Relaxed structures from a DFT study of these cases:
- an O vacancy with added H near the interface of amorphous HfO2 on amorphous InGaZnO4
- an O vacancy near the interface of amorphous HfO2 on amorphous InGaZnO4

They can include metastable forms and reference structures, such as a clean host or a free molecule. Learned potentials proposed many of the starting structures, and made any amorphous part.

A periodic cell (Ga20HHf40In20O159Zn20, charge +1), relaxed in r2SCAN:
260
Lattice="11 0 0 0 11 0 0 0 26.3517" pbc="T T T"
O 7.86 1.055 0.055
O 6.039 8.404 0.105
In 1.709 9.322 0.231
O 4.355 5.706 0.437
O 5.174 0.087 0.465
Ga 0.849 4.334 0.722
O 3.425 8.275 0.67
In 9.534 2.148 0.898
O 10.368 5.6 0.888
Zn 5.237 2.021 0.995
O 0.203 7.968 1.123
O 7.625 9.778 1.53
Zn 6.979 7.513 1.591
O 7.179 5.438 1.669
In 4.845 9.569 1.825
In 1.893 1.045 1.918
In 9.697 9.568 1.872
O 0.754 10.294 1.864
O 0.737 2.832 1.981
O 1.831 5.357 1.999
Zn 7.269 0.598 2.075
O 3.664 2.164 2.205
Ga 8.987 5.512 2.242
In 3.625 6.609 2.198
O 8.783 7.459 2.311
O 6.613 2.424 2.373
Ga 0.648 6.776 2.478
O 9.262 0.846 2.641
O 9.219 3.663 2.647
Zn 6.176 4.221 2.85
O 5.351 7.743 2.782
O 3.222 10.452 2.846
Zn 2.97 3.791 2.906
O 1.992 7.821 3.144
O 5.862 10.857 3.412
O 4.525 4.908 3.483
O 10.46 5.932 3.646
Ga 1.646 9.615 3.588
Zn 4.257 0.956 3.72
In 0.113 3.852 3.788
Zn 8.146 2.451 3.853
O 10.334 9.289 3.94
O 1.255 0.608 4.103
O 7.666 5.958 4.506
In 9.121 7.598 4.523
In 10.217 0.38 4.593
O 2.011 3.98 4.593
In 5.784 7.136 4.734
Ga 6.854 10.357 4.849
O 3.675 6.808 5.016
O 7.278 8.619 4.998
O 6.807 3.213 5.095
O 8.197 0.649 5.225
O 10.211 2.618 5.175
O 3.775 1.742 5.413
O 2.092 9.425 5.467
In 3.65 4.785 5.587
Ga 7.288 4.789 5.879
In 2.06 0.618 6.094
Zn 5.47 2.122 6.112
Ga 3.027 8.011 6.194
O 5.66 5.571 6.336
O 6.027 0.072 6.357
O 9.949 7.516 6.47
O 10.996 10.771 6.504
Zn 0.403 8.827 6.722
O 4.78 8.472 6.773
Ga 10.658 3.043 6.914
Ga 7.807 0.952 7.082
O 0.148 4.757 7.317
O 8.386 4.864 7.358
Ga 9.817 6.056 7.538
O 1.836 7.457 7.471
Ga 4.952 10.137 7.523
O 1.034 1.93 7.611
O 3.288 4.486 7.632
Zn 5.65 6.967 7.71
O 3.239 10.8 7.735
O 6.51 2.181 7.774
O 9.238 2.154 7.766
Zn 1.751 5.623 8.121
O 8.548 10.584 8.067
In 10.458 0.419 8.479
O 7.304 7.239 8.665
O 0.706 9.598 8.816
In 7.809 3.455 8.924
Zn 2.165 2.384 9.044
O 5.858 10.373 9.093
In 7.677 9.162 9.248
Ga 4.278 4.549 9.276
O 4.617 6.474 9.274
O 10.465 6.558 9.262
Ga 2.468 10.061 9.256
Zn 5.651 1.404 9.491
O 4.009 2.678 9.561
Ga 0.095 8.228 9.897
O 6.144 4.454 9.987
O 3.724 8.95 10
O 2.533 5.457 10.148
O 2.136 0.506 10.309
O 9.223 4.047 10.315
O 7.375 1.946 10.411
O 9.45 8.829 10.406
O 10.152 0.994 10.493
In 6.44 6.546 10.513
Ga 3.286 7.184 10.536
O 1.423 2.941 10.825
Ga 9.731 5.74 10.775
O 1.509 7.916 11.055
O 6.587 8.706 11.123
Ga 5.049 9.854 11.062
O 5.079 0.693 11.261
In 3.388 1.819 11.549
Zn 0.701 0.282 11.583
In 8.282 0.379 11.568
In 10.431 2.918 11.564
Ga 1.884 4.543 11.699
O 8.262 6.428 11.655
Zn 6.718 3.056 11.855
O 0.076 5.138 11.865
O 4.697 6.742 11.944
O 3.627 3.88 12.113
In 8.802 8.536 12.409
O 0.157 9.777 12.597
O 4.358 9.467 12.759
Ga 4.598 5.166 12.876
Ga 1.077 8.187 12.936
O 10.744 1.535 13.082
O 7.393 1.615 13.069
O 6.296 4.428 13.144
O 2.555 0.953 13.259
O 10.415 7.337 13.287
O 2.061 6.555 13.368
Zn 5.509 8.136 13.416
O 1.32 3.858 13.546
Zn 7.926 5.618 13.555
O 7.38 7.653 13.867
Zn 10.24 10.739 13.946
O 9.457 4.48 13.987
Hf 0.198 5.571 14.084
Zn 3.29 10.281 14.094
Hf 1.342 2.079 14.419
O 1.866 8.765 14.644
O 4.295 5.472 14.69
H 7.558 7.806 14.827
Hf 7.152 1.122 14.927
O 5.435 2.32 15.245
Hf 2.974 7.067 15.225
O 8.805 10.953 15.223
O 4.752 8.114 15.26
O 0.537 0.252 15.445
Hf 5.691 4.287 15.483
O 7.365 5.278 15.584
O 1.654 5.601 15.82
O 5.857 10.811 15.779
O 8.269 2.442 15.877
O 2.725 2.496 15.883
O 10.989 2.754 15.886
O 10.218 6.042 15.877
O 3.196 10.663 15.999
Hf 9.177 4.315 16.151
Hf 9.889 1.149 16.533
Hf 4.322 1.211 16.613
O 7.552 8.227 16.693
Hf 1.297 9.729 16.671
Hf 5.766 9.007 16.78
O 2.402 7.852 17.091
O 10.792 8.269 17.107
O 5.389 4.362 17.403
Hf 0.583 6.417 17.419
Hf 1.681 3.341 17.482
O 10.834 4.338 17.618
O 10.396 10.614 17.766
O 8.262 4.644 17.931
O 5.115 7.396 17.928
O 5.768 1.478 18.034
Hf 9.013 8.793 18.079
O 9.293 1.98 18.285
O 3.396 2.292 18.288
Hf 6.681 6.045 18.258
O 2.182 10.301 18.326
O 2.065 5.137 18.548
O 5.012 9.936 18.506
O 7.897 10.426 18.531
O 0.954 1.992 18.683
Hf 3.486 8.504 19.031
O 8.072 7.245 19.119
Hf 5.151 3.194 19.186
Hf 9.766 3.794 19.28
O 10.544 6.134 19.282
Hf 9.621 0.434 19.63
Hf 6.26 0.25 19.744
Hf 2.477 0.843 19.717
O 1.611 7.777 19.659
O 5.801 5.268 19.787
O 9.938 8.961 19.935
O 6.788 2.497 20.165
O 4.499 1.275 20.374
Hf 1.337 5.77 20.364
O 8.556 4.81 20.497
O 0.463 0.175 20.605
O 2.941 9.922 20.598
O 9.624 2.225 20.748
O 0.354 4.054 20.715
O 4.21 7.584 20.65
O 4.097 3.822 20.807
O 8.065 0.167 20.907
Hf 9.221 6.71 20.873
Hf 0.73 9.123 21.036
O 2.208 2.006 21.403
O 5.937 9.92 21.425
Hf 4.62 5.712 21.638
Hf 7.506 3.544 21.736
O 0.112 7.036 21.726
O 7.861 7.825 21.829
Hf 0.312 2.261 21.878
O 2.494 5.925 21.985
Hf 4.08 2.329 22.332
O 6.474 5.19 22.312
Hf 4.136 9.221 22.258
Hf 7.86 9.775 22.382
O 10.038 9.545 22.55
O 2.039 8.686 22.588
O 3.988 0.218 22.835
O 8.931 5.635 22.834
O 6.126 2.423 22.869
O 5.047 7.385 23.082
O 8.691 2.89 23.243
O 4.11 4.29 23.226
O 0.558 0.824 23.441
O 0.379 3.411 23.52
Hf 1.496 6.963 23.456
Hf 7.231 6.718 23.551
O 8.486 0.111 24.001
O 7.227 8.758 24.102
O 3.229 2.11 24.297
Hf 9.66 4.428 24.34
Hf 10.367 10.412 24.365
O 3.93 9.264 24.503
O 6.094 0.303 24.558
Hf 7.286 1.99 24.57
O 0.063 6.023 24.595
O 2.921 6.35 24.703
Hf 4.099 0.238 24.87
O 5.869 5.854 24.884
O 0.587 8.625 24.881
Hf 1.17 2.056 24.999
Hf 3.974 4.345 25.196
O 8.471 6.34 25.247
Hf 4.556 7.422 25.317
O 8.205 3.607 25.59
O 5.541 3.062 25.726
Hf 7.251 10.023 25.785
O 10.773 0.788 25.914
O 10.713 3.337 25.922
Hf 10.133 7.273 25.874
O 9.276 9.244 25.896
O 2.231 3.684 26.009
O 2.363 0.387 26.117
Zn 6.844 4.843 26.224

A periodic cell (Ga20HHf40In20O159Zn20, charge +2, net moment 1 μB), relaxed in r2SCAN:
260
Lattice="11 0 0 0 11 0 0 0 26.3517" pbc="T T T"
O 7.864 1.054 0.055
O 6.046 8.407 0.097
In 1.711 9.327 0.23
O 4.359 5.71 0.437
O 5.176 0.094 0.471
Ga 0.855 4.345 0.712
O 3.433 8.286 0.671
In 9.533 2.157 0.897
O 10.368 5.605 0.876
Zn 5.246 2.027 0.997
O 0.208 7.976 1.121
O 7.629 9.79 1.531
Zn 6.994 7.528 1.579
O 7.189 5.452 1.671
In 4.85 9.587 1.836
In 1.902 1.062 1.915
In 9.704 9.581 1.869
O 0.76 10.309 1.864
O 0.748 2.85 1.977
O 1.839 5.377 1.984
Zn 7.273 0.604 2.092
O 3.674 2.185 2.206
Ga 8.998 5.528 2.244
In 3.631 6.633 2.189
O 8.792 7.477 2.313
O 6.613 2.433 2.387
Ga 0.662 6.794 2.479
O 9.228 3.678 2.64
O 9.259 0.867 2.651
Zn 6.183 4.236 2.849
O 5.368 7.76 2.766
O 3.226 10.477 2.849
Zn 2.971 3.813 2.89
O 2.001 7.84 3.152
O 5.872 10.869 3.445
O 4.533 4.941 3.478
O 10.472 5.951 3.641
Ga 1.644 9.639 3.584
Zn 4.27 0.979 3.72
In 0.125 3.87 3.778
Zn 8.153 2.487 3.856
O 10.351 9.322 3.942
O 1.25 0.66 4.097
O 7.702 5.983 4.518
In 9.142 7.63 4.517
In 10.22 0.415 4.595
O 2.022 4.023 4.585
In 5.83 7.161 4.705
Ga 6.859 10.391 4.895
O 3.724 6.891 5.019
O 7.297 8.652 5.021
O 6.824 3.26 5.105
O 10.205 2.68 5.19
O 8.209 0.683 5.257
O 3.8 1.762 5.418
In 3.669 4.856 5.541
O 2.105 9.491 5.457
Ga 7.313 4.827 5.907
In 2.065 0.678 6.08
Zn 5.485 2.179 6.113
Ga 3.062 8.097 6.186
O 5.688 5.633 6.334
O 6.059 0.117 6.42
O 9.963 7.582 6.465
O 0.005 10.815 6.514
Zn 0.423 8.879 6.727
O 4.785 8.569 6.817
Ga 10.649 3.135 6.92
Ga 7.82 1.033 7.103
O 0.143 4.841 7.376
O 8.397 4.929 7.399
Ga 9.807 6.141 7.545
O 1.861 7.553 7.464
O 1.033 2.009 7.586
O 3.3 4.582 7.574
Ga 4.935 10.228 7.571
Zn 5.666 7.042 7.677
O 9.246 2.226 7.782
O 6.521 2.264 7.785
O 3.214 10.859 7.753
Zn 1.774 5.717 8.063
O 8.547 10.697 8.159
In 10.502 0.512 8.466
O 7.295 7.352 8.679
O 0.689 9.661 8.86
In 7.837 3.5 8.998
Zn 2.103 2.479 9.054
Ga 4.304 4.64 9.174
O 5.793 10.506 9.188
O 4.608 6.613 9.253
O 10.357 6.731 9.284
In 7.634 9.261 9.262
Ga 2.459 10.125 9.281
Zn 5.596 1.55 9.459
O 3.962 2.783 9.54
O 6.132 4.571 9.79
Ga 0.037 8.357 9.981
O 2.542 5.559 10.074
O 3.724 9.08 10.12
O 2.122 0.589 10.301
O 7.373 1.947 10.427
O 9.32 4.017 10.356
O 10.264 1.063 10.495
In 6.425 6.589 10.472
Ga 3.293 7.279 10.501
O 9.391 9.026 10.54
Ga 9.748 5.734 10.717
O 1.358 3.029 10.837
O 1.493 7.964 11.069
Ga 5.1 10.038 11.123
O 6.673 8.88 11.2
In 8.51 0.433 11.387
O 5.071 0.95 11.368
In 3.265 1.941 11.538
Ga 1.878 4.667 11.593
O 8.241 6.371 11.622
Zn 0.746 0.336 11.664
O 0.131 5.306 11.839
In 10.433 3.091 11.891
Zn 6.402 2.508 12.038
O 4.761 6.768 11.951
O 3.533 3.965 12.127
In 8.761 8.348 12.458
O 0.129 9.77 12.587
Ga 4.649 5.152 12.838
O 4.484 9.61 12.819
Ga 1.067 8.18 12.945
O 7.405 1.127 13.043
O 10.642 1.45 13.142
O 6.23 4.168 13.054
O 2.446 0.91 13.189
Zn 7.889 5.337 13.403
O 2.061 6.517 13.355
O 10.414 7.344 13.358
Zn 5.493 8.15 13.436
O 1.187 3.754 13.501
O 9.523 4.328 13.784
O 7.336 7.561 13.86
Zn 10.22 10.632 13.991
Hf 0.226 5.541 14.065
Zn 3.262 10.287 14.09
Hf 1.309 2.011 14.458
O 1.901 8.739 14.607
O 4.345 5.445 14.658
H 7.538 7.634 14.82
Hf 7.143 0.937 14.96
O 5.439 2.206 15.205
Hf 2.984 7.026 15.217
O 4.744 8.078 15.276
O 8.795 10.782 15.285
O 7.403 5.08 15.381
O 0.525 0.191 15.45
Hf 5.679 4.183 15.452
O 8.274 2.318 15.815
O 1.644 5.556 15.782
O 10.181 5.921 15.804
O 5.837 10.714 15.841
O 2.719 2.479 15.862
O 10.953 2.687 15.898
O 3.154 10.659 15.989
Hf 9.17 4.197 16.118
Hf 9.876 1.059 16.543
Hf 4.316 1.162 16.624
Hf 1.292 9.673 16.693
O 7.514 8.019 16.768
Hf 5.773 8.911 16.829
O 2.373 7.806 17.069
O 10.757 8.195 17.064
O 5.436 4.321 17.372
Hf 0.546 6.349 17.386
Hf 1.682 3.3 17.491
O 10.826 4.29 17.607
O 10.424 10.548 17.776
O 8.256 4.616 17.852
O 5.773 1.437 18.026
O 5.069 7.333 17.952
Hf 9.01 8.723 18.099
O 9.286 1.923 18.271
O 3.4 2.26 18.275
Hf 6.69 6.026 18.273
O 2.192 10.261 18.326
O 2.048 5.112 18.523
O 5.011 9.884 18.521
O 7.884 10.354 18.482
O 0.955 1.953 18.684
Hf 3.476 8.467 19.053
Hf 5.164 3.162 19.186
O 8.062 7.204 19.176
Hf 9.764 3.736 19.271
O 10.533 6.12 19.259
Hf 9.642 0.374 19.634
Hf 6.26 0.208 19.738
Hf 2.485 0.806 19.729
O 1.607 7.757 19.668
O 5.791 5.236 19.781
O 9.94 8.966 19.925
O 6.794 2.473 20.164
O 4.505 1.244 20.364
O 8.536 4.761 20.449
Hf 1.327 5.753 20.351
O 0.48 0.144 20.608
O 2.946 9.898 20.606
O 9.641 2.175 20.735
O 0.335 4.033 20.691
O 4.208 7.559 20.665
O 4.102 3.792 20.801
O 8.067 0.119 20.873
Hf 9.217 6.646 20.893
Hf 0.726 9.097 21.055
O 2.212 1.989 21.395
O 5.943 9.896 21.429
Hf 4.612 5.684 21.639
Hf 7.503 3.531 21.746
O 0.107 7.007 21.718
O 7.89 7.802 21.843
Hf 0.318 2.24 21.88
O 2.483 5.89 21.973
Hf 4.084 2.311 22.335
O 6.471 5.18 22.305
Hf 4.142 9.204 22.271
Hf 7.867 9.753 22.385
O 10.052 9.535 22.545
O 2.044 8.656 22.59
O 3.994 0.205 22.836
O 8.921 5.579 22.803
O 6.127 2.411 22.866
O 5.053 7.37 23.088
O 8.693 2.868 23.244
O 4.112 4.276 23.223
O 0.566 0.813 23.44
O 0.383 3.401 23.51
Hf 1.504 6.933 23.454
Hf 7.225 6.706 23.551
O 8.488 0.094 23.996
O 7.224 8.748 24.098
O 3.234 2.099 24.294
Hf 9.664 4.413 24.339
Hf 10.371 10.404 24.368
O 3.932 9.257 24.503
O 6.096 0.298 24.562
Hf 7.286 1.984 24.577
O 0.062 6.011 24.586
O 2.93 6.337 24.698
Hf 4.102 0.232 24.874
O 5.872 5.841 24.888
O 0.59 8.617 24.881
Hf 1.175 2.051 24.998
Hf 3.982 4.344 25.196
O 8.483 6.334 25.218
Hf 4.563 7.418 25.322
O 8.211 3.603 25.592
O 5.55 3.059 25.725
Hf 7.257 10.02 25.785
O 10.773 0.784 25.91
O 10.72 3.334 25.917
Hf 10.14 7.27 25.869
O 9.277 9.238 25.896
O 2.237 3.683 26.004
O 2.365 0.39 26.117
Zn 6.851 4.839 26.231

A periodic cell (Ga20HHf40In20O159Zn20, net moment 1 μB), relaxed in r2SCAN:
260
Lattice="11 0 0 0 11 0 0 0 26.3517" pbc="T T T"
O 7.875 1.069 0.043
O 6.038 8.402 0.101
In 1.709 9.317 0.237
O 4.347 5.699 0.414
O 5.175 0.083 0.457
Ga 0.824 4.326 0.719
O 3.426 8.267 0.66
O 10.338 5.579 0.845
In 9.558 2.12 0.922
Zn 5.233 2.022 1.004
O 0.207 7.943 1.129
O 7.618 9.79 1.52
Zn 6.954 7.487 1.592
O 7.162 5.423 1.671
In 4.85 9.564 1.825
In 1.887 1.036 1.926
In 9.686 9.547 1.879
O 0.748 10.279 1.861
O 0.701 2.805 1.956
O 1.808 5.344 2
Zn 7.27 0.599 2.091
O 3.653 2.164 2.207
Ga 8.979 5.503 2.21
In 3.626 6.585 2.185
O 8.764 7.451 2.291
O 6.616 2.416 2.363
Ga 0.657 6.779 2.504
O 9.265 0.822 2.645
O 9.212 3.655 2.627
O 5.332 7.737 2.786
O 3.222 10.448 2.836
Zn 2.986 3.79 2.938
Zn 6.196 4.202 2.911
O 2.012 7.813 3.15
O 5.853 10.848 3.41
O 4.527 4.926 3.471
O 10.439 5.928 3.629
Ga 1.659 9.608 3.594
Zn 4.255 0.953 3.726
In 0.1 3.844 3.776
Zn 8.175 2.441 3.873
O 10.317 9.259 3.94
O 1.249 0.583 4.098
O 7.624 5.943 4.516
In 9.087 7.578 4.525
In 10.211 0.349 4.594
O 1.988 3.958 4.6
In 5.739 7.097 4.743
Ga 6.834 10.336 4.854
O 7.244 8.594 4.996
O 10.17 2.606 5.149
O 6.796 3.209 5.062
O 3.641 6.743 5.076
O 8.187 0.623 5.222
O 3.758 1.742 5.416
O 2.098 9.406 5.471
In 3.628 4.711 5.649
Ga 7.264 4.768 5.892
In 2.059 0.598 6.1
Zn 5.463 2.125 6.108
Ga 3.017 7.989 6.218
O 6.009 0.063 6.356
O 5.628 5.513 6.389
O 9.935 7.505 6.471
O 0 10.757 6.497
Zn 0.388 8.814 6.727
O 4.771 8.452 6.787
Ga 10.638 3.037 6.887
Ga 7.804 0.931 7.08
O 0.138 4.749 7.308
O 8.375 4.851 7.36
Ga 9.803 6.044 7.541
O 1.821 7.466 7.503
Ga 4.942 10.124 7.529
O 1.029 1.936 7.588
O 3.18 4.402 7.745
Zn 5.664 6.957 7.717
O 9.236 2.139 7.757
O 6.516 2.172 7.766
O 3.235 10.796 7.76
O 8.562 10.565 8.054
Zn 1.699 5.662 8.185
In 10.473 0.42 8.464
O 7.323 7.221 8.671
Zn 2.258 2.733 8.785
O 0.697 9.588 8.81
In 7.809 3.443 8.92
O 5.873 10.355 9.087
In 7.691 9.153 9.245
O 4.638 6.441 9.289
O 10.504 6.53 9.267
Ga 2.461 10.044 9.271
Ga 4.315 4.546 9.353
Zn 5.666 1.379 9.483
O 4.052 2.66 9.543
Ga 0.106 8.213 9.893
O 3.748 8.919 9.972
O 6.175 4.44 10.072
O 2.522 5.5 10.182
O 9.249 4.036 10.28
O 7.374 1.943 10.414
O 9.457 8.795 10.405
O 2.118 0.359 10.453
O 10.118 0.949 10.478
In 6.463 6.551 10.529
Ga 3.299 7.194 10.57
O 1.471 2.958 10.697
Ga 9.747 5.719 10.785
O 1.51 7.957 11.084
O 6.589 8.696 11.125
Ga 5.046 9.844 11.051
O 5.076 0.676 11.251
In 10.486 2.855 11.444
In 3.337 1.78 11.463
Zn 0.61 0.17 11.565
In 8.211 0.37 11.586
Ga 1.896 4.516 11.686
O 8.285 6.416 11.667
Zn 6.698 3.087 11.839
O 0.082 5.088 11.874
O 3.661 3.873 12.05
O 4.708 6.737 11.962
In 8.844 8.541 12.415
O 0.043 9.726 12.65
O 4.352 9.445 12.749
Ga 4.593 5.151 12.879
O 10.815 1.534 13.039
Ga 1.067 8.18 12.96
O 7.378 1.653 13.082
O 6.299 4.44 13.186
O 2.658 1.006 13.304
O 10.425 7.289 13.291
O 2.067 6.564 13.388
Zn 5.527 8.132 13.402
O 1.382 3.861 13.533
Zn 7.936 5.633 13.56
O 7.403 7.671 13.867
O 9.452 4.499 14.024
Zn 10.231 10.802 13.969
Hf 0.214 5.545 14.085
Zn 3.328 10.301 14.086
Hf 1.383 2.081 14.402
O 1.869 8.784 14.646
O 4.284 5.468 14.694
H 7.575 7.827 14.827
Hf 7.157 1.156 14.938
Hf 2.979 7.074 15.224
O 8.812 10.992 15.249
O 5.448 2.342 15.269
O 4.761 8.116 15.252
O 0.554 0.277 15.449
Hf 5.702 4.311 15.483
O 7.363 5.325 15.622
O 1.673 5.596 15.836
O 5.866 10.83 15.775
O 2.741 2.507 15.895
O 8.284 2.476 15.885
O 0.015 2.783 15.875
O 10.242 6.063 15.886
O 3.215 10.663 16.003
Hf 9.181 4.349 16.159
Hf 9.911 1.189 16.543
Hf 4.327 1.225 16.618
O 7.557 8.262 16.682
Hf 1.307 9.744 16.661
Hf 5.764 9.024 16.769
O 2.408 7.864 17.09
O 10.801 8.29 17.108
O 5.389 4.377 17.407
Hf 0.595 6.436 17.423
Hf 1.687 3.36 17.472
O 10.838 4.35 17.625
O 10.395 10.634 17.764
O 8.264 4.654 17.945
O 5.121 7.413 17.923
O 5.775 1.493 18.039
Hf 9.017 8.814 18.07
Hf 6.684 6.055 18.248
O 9.29 1.993 18.291
O 3.4 2.307 18.296
O 2.185 10.315 18.322
O 5.014 9.952 18.502
O 7.898 10.441 18.539
O 2.072 5.151 18.553
O 0.955 1.998 18.662
Hf 3.489 8.52 19.027
O 8.077 7.26 19.107
Hf 5.157 3.211 19.187
Hf 9.768 3.804 19.281
O 10.547 6.151 19.28
Hf 9.622 0.443 19.631
Hf 6.263 0.264 19.746
Hf 2.477 0.858 19.713
O 1.612 7.792 19.656
O 5.802 5.288 19.782
O 9.939 8.982 19.929
O 6.793 2.515 20.17
O 4.502 1.286 20.377
Hf 1.337 5.782 20.363
O 8.556 4.822 20.492
O 0.467 0.186 20.599
O 4.21 7.599 20.644
O 2.944 9.936 20.595
O 9.63 2.235 20.745
O 0.355 4.066 20.713
O 4.1 3.834 20.804
O 8.066 0.181 20.913
Hf 9.22 6.718 20.865
Hf 0.729 9.136 21.034
O 2.208 2.018 21.401
O 5.939 9.928 21.423
Hf 4.62 5.725 21.633
Hf 7.516 3.558 21.743
O 0.108 7.047 21.722
O 7.866 7.832 21.827
Hf 0.312 2.274 21.884
O 2.495 5.941 21.98
Hf 4.084 2.339 22.33
O 6.471 5.199 22.308
Hf 4.136 9.233 22.256
Hf 7.861 9.782 22.381
O 10.043 9.55 22.544
O 2.038 8.699 22.584
O 3.99 0.23 22.835
O 8.924 5.625 22.821
O 6.131 2.438 22.868
O 5.042 7.392 23.074
O 8.713 2.879 23.232
O 4.106 4.298 23.218
O 0.555 0.828 23.436
O 0.389 3.42 23.519
Hf 1.492 6.975 23.454
Hf 7.232 6.723 23.552
O 8.489 0.111 23.997
O 7.218 8.769 24.096
O 3.229 2.121 24.296
Hf 9.651 4.437 24.342
Hf 10.368 10.409 24.366
O 3.938 9.273 24.494
O 6.097 0.315 24.556
Hf 7.3 1.996 24.565
O 0.061 6.028 24.583
O 2.916 6.357 24.692
Hf 4.102 0.246 24.873
O 5.871 5.865 24.878
O 0.59 8.626 24.88
Hf 1.165 2.053 24.998
Hf 3.951 4.342 25.187
O 8.474 6.367 25.223
Hf 4.556 7.425 25.309
O 8.164 3.646 25.543
O 5.519 3.068 25.732
Hf 7.248 10.03 25.787
O 10.783 0.77 25.911
O 10.687 3.316 25.907
Hf 10.133 7.274 25.871
O 9.275 9.244 25.891
O 2.205 3.692 25.997
O 2.365 0.388 26.112
Zn 6.78 4.816 26.243
